Relaxed structures from a DFT study of the aqueous oxidation of the Si-B bond of SiH2(OH)-BH3⁻ (a cluster model of boron-doped silicon) by HO2⁻; 3 further explicit waters

They can include metastable forms and fragments. Learned potentials proposed many of the starting structures.

The reactants' complex (1 B, 13 H, 6 O and 1 Si atoms, charge -2, singlet), relaxed in B3LYP-D4 in a continuum of water:
21
pbc="F F F"
O -0.401 1.234 0.409
Si 0.257 0.737 1.886
B 1.831 -0.491 1.786
O 0.008 -0.417 -1.577
O -0.061 -1.728 -0.923
O 2.618 0.096 -1.509
O -3.108 1.228 -0.125
O -2.453 -0.193 -2.465
H -0.227 0.61 -0.372
H 0.521 2.035 2.601
H -0.903 0.175 2.675
H 2.786 0.071 1.233
H 2.147 -0.775 2.949
H 1.556 -1.542 1.187
H 0.535 -1.623 -0.151
H 1.638 -0.09 -1.604
H 2.753 0.053 -0.545
H -3.022 0.72 -0.962
H -2.171 1.296 0.176
H -2.809 -1.092 -2.512
H -1.495 -0.304 -2.157

The products' complex (1 B, 13 H, 6 O and 1 Si atoms, charge -2, singlet), relaxed in B3LYP-D4 in a continuum of water:
21
pbc="F F F"
O -0.762 -0.819 1.416
Si -0.634 -1.45 -0.052
B 0.238 -0.695 -2.593
O 0.047 -0.381 -1.118
O -1.881 1.514 1.766
O 1.413 0.07 2.555
O -1.099 2.113 -0.872
O 2.306 0.753 -0.03
H 0.574 -0.321 2.139
H -1.968 -1.853 -0.608
H 0.217 -2.684 -0.049
H -0.684 -0.192 -3.264
H 1.324 -0.221 -2.971
H 0.243 -1.926 -2.788
H -1.327 1.965 2.419
H 1.885 -0.687 2.933
H -1.456 0.599 1.648
H -1.408 2.047 0.058
H -0.667 1.237 -1.019
H 2.119 0.568 0.917
H 1.519 0.366 -0.486

An intermediate (1 B, 13 H, 6 O and 1 Si atoms, charge -2, singlet), relaxed in B3LYP-D4 in a continuum of water:
21
pbc="F F F"
O -1.418 -1.558 0.146
Si -0.796 0.114 -0.34
B -2.216 0.594 -1.698
O 0.093 1.927 -0.357
O 0.419 2.32 -1.726
O 2.448 1.478 0.711
O 0.452 -2.726 1.586
O 2.706 -1.077 1.821
H -1.684 -2.076 -0.628
H -0.797 0.474 1.122
H 0.529 -0.428 -0.82
H -3.261 0.885 -1.093
H -2.43 -0.398 -2.415
H -1.933 1.551 -2.447
H -0.413 2.056 -2.185
H 2.571 2.16 1.388
H 1.542 1.669 0.309
H -0.285 -2.312 1.035
H 0.06 -2.869 2.46
H 1.875 -1.591 1.71
H 2.539 -0.193 1.421
